Relaxed surfaces of GaCu7Al4 (C2/m)

Miller indices refer to the conventional cell with roughly a = 12.1 Å, b = 4.0 Å, c = 8.6 Å, beta = 128.9°. A slab's termination, or an adsorbate's site, needn't be the most stable one. Unless it was free, the lattice is the bulk crystal's, which may come from another functional.

A (311) slab (24 Al, 42 Cu and 6 Ga atoms), relaxed in r2SCAN:
72
Lattice="8.5829 0 0 1.1535 9.624 0 0 0 24.5497" pbc="T T F"
Al 4.193 7.829 7.123
Ga 1.101 3.596 7.177
Al 4.814 4.837 7.192
Cu 6.334 6.742 7.238
Cu 4.642 0.161 7.343
Cu 7.324 4.335 7.309
Cu 1.783 8.253 7.311
Cu 3.442 2.718 7.394
Cu 8.841 6.233 7.439
Cu 2.19 0.619 7.467
Al 5.881 2.378 7.558
Al 7.956 8.514 7.633
Al 0.176 0.33 8.995
Cu 6.328 0.686 9.233
Cu 7.744 2.765 9.238
Cu 4.508 6.33 9.236
Al 1.988 6.734 9.168
Cu 1.679 2.318 9.274
Ga 6.884 5.603 9.339
Al 3.201 4.282 9.359
Cu 5.993 8.282 9.365
Cu 3.489 8.705 9.382
Al 3.862 1.093 9.483
Cu 0.652 4.714 9.453
Al 5.842 2.388 10.967
Cu 1.653 8.379 11.141
Cu 7.998 1.225 11.175
Al 7.705 8.797 11.157
Cu 1.964 0.739 11.29
Cu 3.44 2.756 11.261
Cu 7.426 4.329 11.345
Cu 4.871 4.814 11.269
Al 8.934 6.346 11.406
Ga 3.959 7.452 11.367
Al 1.023 3.157 11.506
Cu 6.375 6.766 11.458
Al 3.003 4.415 13.044
Cu 6.234 0.805 13.091
Al 3.675 1.226 13.144
Ga 0.067 0.12 13.182
Cu 5.183 3.243 13.204
Cu 7.738 2.758 13.28
Cu 0.586 4.816 13.289
Cu 2.062 6.833 13.259
Cu 4.611 6.346 13.375
Al 6.058 8.399 13.393
Cu 3.526 8.816 13.408
Al 6.767 5.184 13.583
Cu 3.374 2.857 15.096
Al 8.747 6.478 15.066
Ga 5.725 1.968 15.21
Al 0.825 3.29 15.191
Cu 1.691 8.491 15.168
Cu 7.77 8.914 15.185
Cu 8.101 1.242 15.314
Cu 4.865 4.807 15.311
Cu 2.347 5.254 15.276
Cu 6.281 6.886 15.316
Al 2.038 0.838 15.382
Al 3.85 7.242 15.555
Al 5.807 8.681 16.916
Al 6.728 5.194 16.992
Cu 3.768 1.339 17.111
Cu 1.836 6.953 17.083
Cu 5.285 3.237 17.24
Cu 0.584 4.854 17.156
Cu 7.967 7.411 17.207
Cu 3.396 8.943 17.239
Cu 6.275 0.83 17.312
Al 7.795 2.735 17.357
Ga 2.925 3.975 17.372
Al 9.569 9.367 17.426

A (001) slab (16 Al, 28 Cu and 4 Ga atoms), relaxed in r2SCAN:
48
Lattice="6.3869 0 0 2.5735 7.6892 0 0 0 27.5512" pbc="T T F"
Cu 5.563 2.444 7.762
Al 3.388 1.438 7.918
Ga 3.95 7.235 7.885
Al 4.412 4.538 7.977
Cu 6.302 6.447 8.044
Cu 5.452 0.3 9.027
Cu 1.156 1.727 9.038
Cu 2.393 5.648 9.039
Cu 6.725 4.199 9.095
Al 2.536 3.438 10.213
Al 5.301 2.517 10.315
Cu 3.272 1.03 10.374
Cu 4.551 4.899 10.444
Al 6.596 6.336 10.481
Al 3.805 7.276 10.642
Cu 1.072 1.843 11.527
Cu 2.336 5.573 11.564
Cu 5.325 0.388 11.725
Cu 6.569 4.196 11.824
Al 3.057 1.052 12.811
Al 4.363 5.016 12.874
Cu 2.276 3.499 13.014
Cu 3.404 7.429 13.218
Ga 6.691 2.142 13.742
Ga 7.99 5.77 13.809
Cu 4.89 0.483 14.333
Cu 6.018 4.413 14.537
Al 3.931 2.896 14.677
Al 5.237 6.86 14.741
Cu 1.725 3.717 15.727
Cu 2.969 7.524 15.826
Cu 5.958 2.339 15.987
Cu 7.221 6.069 16.024
Al 4.489 0.637 16.909
Al 1.698 1.576 17.07
Cu 3.743 3.013 17.107
Al 2.993 5.396 17.236
Cu 5.021 6.882 17.177
Al 5.758 4.474 17.338
Cu 5.901 2.264 18.512
Cu 1.568 3.714 18.457
Cu 7.138 6.185 18.513
Cu 2.842 7.612 18.524
Cu 1.991 1.465 19.507
Al 3.882 3.374 19.575
Al 4.906 6.474 19.633
Ga 4.344 0.678 19.666
Cu 2.731 5.468 19.79

A (11-3) slab (20 Al, 35 Cu and 5 Ga atoms), relaxed in r2SCAN with the first 23 atoms held:
60
Lattice="6.3869 0 0 2.8836 11.8111 0 0 0 24.8073" pbc="T T F"
Al 4.023 0.724 10.492
Cu 6.114 7.752 10.62
Cu 5.306 3.003 10.787
Cu 7.239 10.143 10.984
Al 3.047 4.199 11.189
Ga 6.697 5.481 11.435
Cu 4.945 11.387 11.435
Al 3.96 6.764 11.682
Cu 6.155 0.819 11.887
Cu 8.088 7.96 12.084
Cu 0.893 3.21 12.251
Al 2.984 10.238 12.379
Al 5.62 9.371 12.675
Cu 4.827 4.588 12.802
Cu 6.903 11.649 12.969
Cu 5.952 6.978 13.167
Al 1.761 1.034 13.372
Ga 5.41 2.316 13.618
Cu 3.659 8.222 13.618
Al 2.673 3.599 13.864
Cu 7.752 9.466 14.069
Cu 6.801 4.795 14.267
Cu 5.993 0.045 14.434
Cu 4.478 5.855 7.238
Ga 0.503 0.006 7.541
Cu 2.439 7.109 7.605
Al 3 0.775 7.827
Cu 1.141 2.415 7.841
Al 2.41 4.722 7.82
Cu 3.119 9.443 8.137
Al 5.417 3.918 8.293
Cu 7.489 10.916 8.404
Cu 6.584 6.108 8.539
Cu 5.366 1.51 8.614
Ga 7.264 8.54 8.644
Al 4.385 7.494 8.996
Cu 3.309 2.824 9.155
Al 5.223 10.166 9.264
Cu 1.087 4.018 9.74
Cu 2.947 11.165 9.988
Cu 2.15 6.436 10.067
Al 1.307 1.599 10.178
Al 8.053 7.039 14.545
Al 4.411 6.079 14.729
Cu 3.546 1.414 14.927
Cu 5.645 8.368 15.224
Cu 4.648 3.742 15.301
Cu 6.152 10.785 15.42
Al 3.722 9.91 15.505
Cu 2.388 5.132 15.97
Al 1.301 0.821 16.143
Cu 6.569 6.397 16.383
Cu 7.869 8.803 16.428
Cu 5.465 1.789 16.516
Al 6.806 3.841 16.65
Al 3.526 7.462 16.766
Ga 8.297 11.162 16.934
Al 3.031 2.968 16.98
Cu 4.577 5.239 17.138
Cu 3.428 0.606 17.285

A (51-4) slab (24 Al, 42 Cu and 6 Ga atoms), relaxed in r2SCAN with the first 28 atoms held:
72
Lattice="9.0593 0 0 2.4905 9.8114 0 0 0 25.0394" pbc="T T F"
Cu 1.975 0.381 10.435
Cu 5.518 7.832 10.559
Cu 8.086 7.143 10.775
Al 9.153 4.78 10.925
Ga 7.233 9.464 10.993
Al 2.822 4.337 11.062
Cu 3.889 1.974 11.211
Cu 6.457 1.286 11.427
Cu 10 8.736 11.552
Al 3.412 7.88 11.839
Cu 4.627 5.742 11.919
Al 5.841 3.603 11.999
Cu 8.313 2.747 12.287
Cu 0.306 0.386 12.412
Cu 5.364 9.509 12.627
Ga 2.021 2.019 12.846
Al 6.432 7.146 12.777
Al 9.159 6.703 12.914
Cu 1.167 4.34 13.064
Cu 3.735 3.652 13.279
Cu 4.788 1.291 13.404
Al 7.259 0.435 13.692
Cu 10.964 8.108 13.772
Al 3.12 5.969 13.852
Cu 5.591 5.113 14.139
Cu 6.644 2.752 14.264
Cu 9.212 2.064 14.48
Al 3.71 9.512 14.63
Cu 4.497 2.381 7.198
Al 5.353 0.059 7.277
Al 10.574 9.527 7.418
Ga 3.865 4.708 7.643
Cu 3.049 7.221 7.625
Cu 5.491 6.443 7.882
Cu 6.273 4.041 7.986
Cu 0.98 0.93 8.188
Al 9.028 3.133 8.242
Al 5.031 8.855 8.218
Cu 7.275 7.861 8.597
Cu 8.238 5.425 8.669
Cu 1.721 4.851 8.856
Ga 9.911 7.151 8.896
Al 2.712 2.463 8.973
Al 5.541 1.93 9.261
Cu 9.084 9.414 9.423
Cu 2.676 8.684 9.585
Cu 3.663 6.32 9.752
Al 8.542 1.176 10.119
Cu 7.365 3.34 10.079
Al 6.22 5.529 10.054
Ga 8.204 4.468 14.332
Al 6.458 9.093 14.732
Cu 7.423 6.732 14.922
Cu 2.083 3.54 15.135
Cu 10.042 5.911 15.098
Al 4.681 2.942 15.728
Cu 5.788 0.64 15.768
Al 9.329 8.117 15.867
Cu 8.368 0.073 16.007
Cu 2.897 7.475 15.973
Cu 3.799 5.142 16.112
Cu 6.692 4.538 16.332
Al 7.446 2.206 16.624
Ga 5.452 6.731 16.601
Al 1.132 1.514 16.787
Cu 4.658 9.018 16.781
Cu 7.133 8.449 16.949
Al 9.296 4.001 17.043
Cu 8.351 6.239 17.117
Al 3.764 0.945 17.224
Cu 2.734 3.256 17.387
Cu 1.8 5.752 17.367

A (011) slab (24 Al, 42 Cu and 6 Ga atoms), relaxed in r2SCAN:
72
Lattice="9.6929 0 0 2.5628 9.7927 0 0 0 25.3196" pbc="T T F"
Cu 7.736 5.349 7.806
Cu 0.894 1.835 7.854
Al 8.141 2.878 7.916
Al 7.217 7.909 8.144
Cu 10.039 4.323 8.229
Al 3.236 0.741 8.379
Ga 5.751 3.972 8.478
Cu 8.558 0.679 8.78
Cu 9.465 6.786 8.815
Cu 2.555 3.282 8.962
Ga 9.172 9.152 9.321
Cu 3.592 9.665 9.372
Cu 6.141 6.159 9.458
Al 3.9 7.235 9.451
Al 1.813 5.617 9.578
Cu 4.613 2.366 9.806
Cu 5.753 8.634 10.032
Al 10.121 2.541 10.079
Al 8.474 4.926 10.105
Cu 11.384 8.183 10.056
Al 6.923 1.753 10.312
Cu 4.053 4.922 10.295
Cu 2.513 1.266 10.757
Cu 7.84 7.566 10.828
Cu 6.211 4.053 11.098
Al 4.693 0.307 11.307
Cu 9.065 0.584 11.265
Cu 10.026 6.575 11.393
Cu 8.424 3.055 11.776
Al 5.626 6.754 11.75
Al 4.068 9.092 11.814
Ga 3.58 3.034 11.909
Cu 9.446 9.317 11.968
Al 2.521 5.853 12.234
Cu 7.776 5.522 12.36
Cu 0.936 2.111 12.575
Cu 11.512 8.256 12.745
Cu 4.673 4.846 12.96
Al 9.928 4.515 13.085
Cu 3.002 1.051 13.351
Ga 8.869 7.334 13.41
Al 8.38 1.275 13.506
Cu 4.024 7.313 13.544
Al 6.822 3.614 13.569
Cu 2.423 3.793 13.927
Al 5.192 0.268 14.012
Cu 3.383 9.784 14.055
Cu 6.238 6.315 14.222
Cu 4.608 2.802 14.492
Cu 9.936 9.102 14.563
Cu 8.396 5.446 15.024
Al 5.526 8.615 15.008
Al 3.974 5.441 15.214
Al 2.328 7.827 15.241
Cu 6.695 1.734 15.287
Cu 1.064 2.185 15.264
Cu 7.836 8.002 15.514
Al 10.635 4.751 15.741
Cu 8.856 0.702 15.948
Al 8.548 3.133 15.868
Cu 6.307 4.209 15.862
Ga 3.277 1.215 15.998
Cu 9.893 7.086 16.358
Cu 2.984 3.581 16.505
Cu 3.891 9.689 16.539
Ga 6.697 6.396 16.842
Al 9.213 9.627 16.941
Cu 2.409 6.045 17.091
Al 5.232 2.459 17.176
Al 4.308 7.49 17.404
Cu 4.712 5.019 17.513
Cu 11.554 8.533 17.466

A (112) slab (20 Al, 35 Cu and 5 Ga atoms), relaxed in r2SCAN with the first 22 atoms held:
60
Lattice="6.3869 0 0 2.8368 11.6281 0 0 0 25.045" pbc="T T F"
Cu 3.069 7.39 10.61
Cu 4.996 0.247 10.729
Cu 3.23 4.732 10.763
Al 7.837 9.244 10.752
Al 7.463 6.07 11.324
Cu 5.875 10.525 11.504
Al 1.451 3.353 11.684
Cu 5.683 4.69 12.246
Al 1.077 0.179 12.257
Cu 3.918 9.176 12.28
Cu 5.845 2.032 12.398
Ga 3.813 6.282 12.613
Cu 8.169 10.531 12.827
Cu 3.709 3.388 12.946
Al 3.713 0.757 12.969
Cu 1.944 7.873 12.98
Al 6.176 9.211 13.541
Cu 1.752 2.038 13.721
Al 6.551 6.494 13.901
Cu 6.181 0.689 14.497
Al 6.177 3.32 14.474
Cu 4.397 7.831 14.463
Cu 2.114 4.242 7.274
Al 6.499 5.425 7.922
Cu 4.626 10.03 7.936
Cu 4.982 7.533 7.985
Al 6.918 9.54 7.976
Cu 6.552 2.994 8.084
Ga 8.919 11.398 8.18
Cu 4.364 4.241 8.302
Al 2.903 6.22 8.415
Cu 4.612 1.636 8.615
Cu 2.761 8.759 8.56
Al 2.495 2.828 9.164
Cu 7.196 7.371 9.208
Al 2.805 0.141 9.339
Cu 0.618 1.476 9.989
Cu 5.215 6.035 10.064
Al 5.19 8.594 10.161
Cu 3.612 10.539 10.233
Ga 5.178 3.22 10.377
Cu 4.59 5.19 14.578
Ga 2.704 9.547 14.783
Cu 4.083 1.985 15.027
Al 2.456 3.927 15.143
Cu 2.407 6.478 15.054
Cu 7.031 10.971 15.122
Al 2.165 0.571 15.744
Cu 6.84 5.105 16.093
Al 5.272 9.455 16.274
Cu 4.789 3.818 16.638
Al 4.84 6.476 16.711
Cu 3.132 11.05 16.697
Cu 3.181 8.272 16.814
Al 6.773 2.271 16.898
Al 7.366 7.301 17.052
Cu 7.575 9.71 17.138
Ga 4.614 0.769 17.247
Cu 2.805 2.559 17.212
Cu 2.754 5.282 17.167

A (113) slab (24 Al, 42 Cu and 6 Ga atoms), relaxed in r2SCAN with the first 28 atoms held:
72
Lattice="6.3869 0 0 1.5501 14.9346 0 0 0 24.2892" pbc="T T F"
Al 5.201 8.847 10.109
Cu 1.446 12.122 10.314
Cu 5.204 6.248 10.522
Al 1.45 9.523 10.727
Al 2.737 0.401 10.798
Cu 3.069 7.669 10.863
Cu 0.583 1.807 11.155
Ga 5.1 3.435 11.281
Cu 5.875 10.903 11.281
Cu 3.23 5.064 11.408
Cu 2.295 14.136 11.7
Al 1.076 6.47 11.765
Al 3.914 12.282 11.835
Cu 4.996 0.623 12.041
Cu 3.918 9.683 12.249
Al 1.451 3.836 12.525
Al 6.55 12.959 12.454
Cu 1.782 11.105 12.589
Cu 5.683 5.242 12.881
Ga 3.813 6.871 13.008
Cu 4.588 14.338 13.008
Cu 1.944 8.499 13.134
Cu 5.845 2.636 13.426
Al 6.176 9.905 13.491
Al 1.077 0.783 13.562
Cu 3.709 4.058 13.767
Cu 2.631 13.119 13.975
Al 3.713 1.459 14.18
Cu 5.886 0.757 7.508
Al 3.987 2.318 7.483
Ga 3.008 11.486 7.64
Cu 2.085 3.837 7.87
Cu 4.83 9.839 7.871
Cu 7.457 13.021 7.994
Al 5.356 14.584 8.142
Al 7.213 10.197 8.174
Cu 4.849 7.249 8.324
Cu 1.851 1.173 8.518
Al 6.561 5.28 8.607
Cu 2.816 8.749 8.64
Cu 6.402 2.84 8.729
Al 2.741 6.102 8.881
Cu 4.352 4.275 9.002
Al 5.432 12.036 9.012
Cu 3.374 13.458 9.242
Cu 7.158 7.534 9.397
Ga 7.702 14.788 9.687
Cu 4.507 1.654 9.816
Cu 3.544 10.749 10.028
Al 2.375 3.107 10.107
Al 6.539 7.199 14.182
Cu 6.92 14.491 14.261
Cu 4.406 8.652 14.473
Ga 2.762 10.452 14.602
Cu 1.756 2.772 14.892
Cu 7.09 11.783 15.047
Cu 4.561 6.031 15.287
Al 5.032 13.205 15.277
Al 6.173 4.204 15.409
Cu 6.098 1.557 15.649
Cu 2.511 7.466 15.56
Al 2.353 5.026 15.682
Cu 7.062 9.133 15.771
Cu 4.065 3.057 15.965
Al 1.701 0.109 16.115
Al 5.108 10.656 16.148
Cu 3.007 12.219 16.295
Cu 4.083 0.467 16.418
Cu 6.828 6.469 16.419
Ga 7.456 13.755 16.649
Al 4.926 7.988 16.806
Cu 3.028 9.549 16.781

A (51-3) slab (24 Al, 42 Cu and 6 Ga atoms), relaxed in r2SCAN:
72
Lattice="7.0141 0 0 -2.6257 11.5116 0 0 0 24.7653" pbc="T T F"
Al -0.203 5.209 7.139
Ga 0.144 0.043 7.233
Cu 2.398 0.99 7.19
Al 2.044 8.156 7.218
Al 2.766 3.38 7.314
Cu 2.155 5.738 7.268
Cu 4.303 9.129 7.301
Cu 4.735 1.715 7.366
Cu 0.261 2.524 7.352
Al 4.455 6.531 7.455
Cu -0.342 10.055 7.5
Cu 2.2 10.636 7.453
Ga 5.801 3.368 9.137
Cu 1.093 4.18 9.123
Al -1.306 8.336 9.11
Al 3.399 0.006 9.238
Cu 5.86 0.838 9.307
Cu 3.438 5.001 9.299
Cu 1.034 9.052 9.299
Cu 1.246 1.644 9.418
Cu -1.145 5.816 9.421
Al 1.333 6.621 9.403
Cu 3.617 2.429 9.552
Al 3.34 9.825 9.554
Al 0.182 0.155 11.207
Cu -0.127 7.521 11.199
Al 2.086 3.282 11.254
Cu 4.623 4.12 11.275
Ga 4.619 6.627 11.34
Cu 2.281 8.252 11.318
Cu 2.516 0.852 11.374
Cu 0.033 4.936 11.386
Cu 4.749 9.099 11.409
Cu 2.396 5.707 11.545
Al 0.258 9.942 11.455
Al 4.844 1.559 11.551
Al 5.952 3.441 13.214
Cu -1.24 10.805 13.22
Al 0.898 6.57 13.31
Cu 3.748 0.064 13.38
Cu 1.265 4.148 13.391
Cu 3.421 7.412 13.356
Cu -1.126 8.259 13.447
Ga 3.551 9.885 13.426
Cu 6.173 0.88 13.49
Al 1.695 1.718 13.511
Al 3.599 4.845 13.558
Cu 1.283 8.99 13.566
Cu 0.165 2.571 15.214
Al 4.829 6.686 15.211
Cu 2.535 3.356 15.347
Cu 2.301 10.696 15.345
Al -0.177 9.89 15.362
Cu 0.344 -0.001 15.467
Cu 4.935 4.162 15.458
Al 0.382 4.994 15.527
Cu 0.121 7.459 15.466
Cu 2.688 0.82 15.642
Ga 4.994 1.632 15.628
Al 2.462 8.175 15.656
Cu -1.044 5.876 17.312
Cu 1.498 6.456 17.265
Al 3.714 9.98 17.31
Cu 3.521 2.476 17.413
Cu 6.06 3.285 17.399
Al 1.015 1.62 17.451
Ga 3.637 4.957 17.533
Cu 3.867 7.383 17.464
Al -0.889 8.356 17.548
Cu -0.999 10.773 17.497
Cu 1.384 4.01 17.576
Al 1.359 11.302 17.626

A (201) slab (32 Al, 56 Cu and 8 Ga atoms), relaxed in r2SCAN:
96
Lattice="4.0542 0 0 0 27.0783 0 0 0 26.1389" pbc="T T F"
Ga 0 0.249 7.123
Cu 0 7.751 7.945
Cu 2.027 21.362 7.926
Al 2.027 23.827 7.885
Al 0 10.197 8.031
Cu 2.027 26.241 8.192
Al 0 5.351 8.282
Al 2.027 18.947 8.352
Cu 2.027 1.528 8.478
Cu 0 12.627 8.468
Cu 2.027 4.044 8.625
Cu 0 15.071 8.618
Cu 0 17.618 8.632
Cu 0 22.626 8.746
Cu 2.027 6.56 8.792
Cu 2.027 8.996 8.814
Cu 0 20.174 8.754
Al 2.027 11.438 9.203
Al 0 25.052 9.203
Al 0 2.832 9.265
Cu 2.027 13.86 9.304
Al 2.027 16.363 9.272
Cu 0 0.381 9.543
Ga 0 8.477 10.224
Ga 2.027 22.167 10.177
Cu 2.027 2.583 10.736
Al 2.027 0.073 10.843
Al 0 13.696 10.823
Cu 0 16.21 10.778
Al 0 18.689 10.82
Al 2.027 5.078 10.854
Cu 2.027 9.924 11.245
Cu 0 23.496 11.233
Cu 2.027 7.467 11.318
Cu 0 21.068 11.252
Cu 2.027 12.438 11.489
Cu 0 25.95 11.563
Cu 0 3.849 11.82
Cu 2.027 14.954 11.756
Cu 2.027 17.441 11.782
Cu 0 1.378 11.863
Al 0 11.299 12.253
Al 2.027 19.851 12.274
Al 2.027 24.823 12.303
Al 0 6.249 12.357
Cu 2.027 22.337 12.543
Cu 0 8.78 12.582
Ga 2.027 2.94 13.058
Ga 0 16.631 13.081
Cu 2.027 10.791 13.557
Cu 0 24.312 13.596
Al 2.027 13.322 13.782
Al 0 21.826 13.835
Al 2.027 8.272 13.886
Al 0 26.798 13.865
Cu 2.027 15.722 14.319
Cu 2.027 18.193 14.276
Cu 0 2.129 14.357
Cu 0 4.617 14.382
Cu 2.027 20.699 14.576
Cu 0 7.132 14.65
Cu 0 12.103 14.82
Cu 0 9.647 14.894
Cu 2.027 23.153 14.906
Cu 2.027 25.581 14.887
Al 2.027 0.882 15.319
Al 2.027 5.875 15.315
Al 0 14.492 15.285
Al 0 19.498 15.296
Cu 2.027 3.36 15.361
Cu 0 16.987 15.403
Ga 2.027 11.093 15.915
Ga 0 24.482 15.962
Cu 2.027 19.189 16.596
Cu 0 5.711 16.835
Al 0 3.207 16.866
Al 0 8.133 16.936
Al 2.027 16.739 16.874
Al 2.027 21.597 16.936
Cu 0 10.575 17.325
Cu 0 13.011 17.347
Cu 2.027 24.023 17.393
Cu 2.027 26.475 17.385
Cu 2.027 1.953 17.507
Cu 2.027 4.499 17.521
Cu 0 15.527 17.513
Cu 2.027 6.944 17.671
Cu 0 18.042 17.661
Al 0 0.624 17.787
Al 2.027 14.22 17.856
Cu 0 20.408 17.946
Al 2.027 9.374 18.108
Cu 2.027 11.819 18.194
Cu 0 25.287 18.213
Al 0 22.822 18.254
Ga 2.027 19.321 19.016

A (30-1) slab (24 Al, 42 Cu and 6 Ga atoms), relaxed in r2SCAN with the first 26 atoms held:
72
Lattice="4.0542 0 0 0 20.7294 0 0 0 25.7215" pbc="T T F"
Al 2.027 6.216 10.815
Al 0 8.091 10.988
Cu 2.027 16.325 11.233
Al 0 3.727 11.301
Cu 0 14.594 11.326
Cu 2.027 2.074 11.585
Ga 0 0 11.881
Cu 0 10.365 11.881
Cu 2.027 18.655 12.178
Cu 0 6.135 12.436
Cu 2.027 4.404 12.529
Al 0 17.002 12.462
Al 0 12.638 12.774
Al 2.027 14.514 12.948
Cu 0 2.019 13.192
Cu 2.027 0.288 13.285
Al 2.027 10.15 13.26
Cu 0 8.497 13.544
Ga 2.027 6.423 13.84
Cu 2.027 16.787 13.84
Cu 0 4.349 14.137
Al 2.027 2.695 14.421
Cu 2.027 12.558 14.395
Cu 0 10.827 14.489
Al 2.027 19.061 14.733
Al 0 0.207 14.907
Cu 2.027 3.449 7.503
Al 0 11.892 7.642
Cu 0 2.007 7.697
Cu 2.027 13.207 7.721
Cu 2.027 10.63 7.991
Cu 0 18.001 7.974
Cu 2.027 5.921 8.304
Ga 0 7.323 8.263
Al 0 4.453 8.448
Al 2.027 15.761 8.398
Cu 0 14.249 8.684
Al 0 20.42 8.746
Al 2.027 1.573 9.014
Cu 0 9.797 9.149
Cu 2.027 8.265 9.272
Al 2.027 18.274 9.281
Cu 0 16.461 9.77
Cu 2.027 3.947 9.93
Ga 2.027 13.634 10.225
Cu 0 12.184 10.252
Al 2.027 10.564 10.476
Cu 2.027 20.442 10.498
Cu 0 18.748 10.637
Cu 2.027 8.404 15.084
Cu 0 6.71 15.223
Al 0 16.588 15.246
Ga 0 13.518 15.497
Cu 2.027 14.968 15.469
Cu 0 2.475 15.791
Cu 2.027 10.691 15.952
Al 0 8.878 16.441
Cu 0 18.887 16.45
Cu 2.027 17.355 16.573
Al 0 4.849 16.707
Al 2.027 6.732 16.975
Cu 2.027 12.903 17.038
Al 2.027 1.97 17.273
Al 0 11.391 17.323
Cu 0 0.501 17.417
Ga 2.027 19.829 17.459
Cu 2.027 9.151 17.748
Cu 0 16.522 17.731
Cu 2.027 4.415 18.024
Cu 0 13.945 18
Al 2.027 15.26 18.08
Cu 0 2.974 18.219
